Relaxed structures: TiMn2S6

In TiMn2S6, every S atom was replaced by Se or Te. Each began in the structure of TiMn2S6, and the atoms and the lattice relaxed within its symmetry.

TiMn2Se6 (P-3m1), held on the lattice of TiMn2S6, spin-polarized, relaxed in rev-vdW-DF2 (VASP):
{"group": "P-3m1", "cell": {"a": 3.346, "c": 16.286}, "sites": [["Mn", "2c", 0, 0, 0.3373], ["Se", "2d", "1/3", "2/3", 0.0973], ["Se", "2d", "1/3", "2/3", 0.4251], ["Se", "2d", "1/3", "2/3", 0.7506], ["Ti", "1a", 0, 0, 0]]}
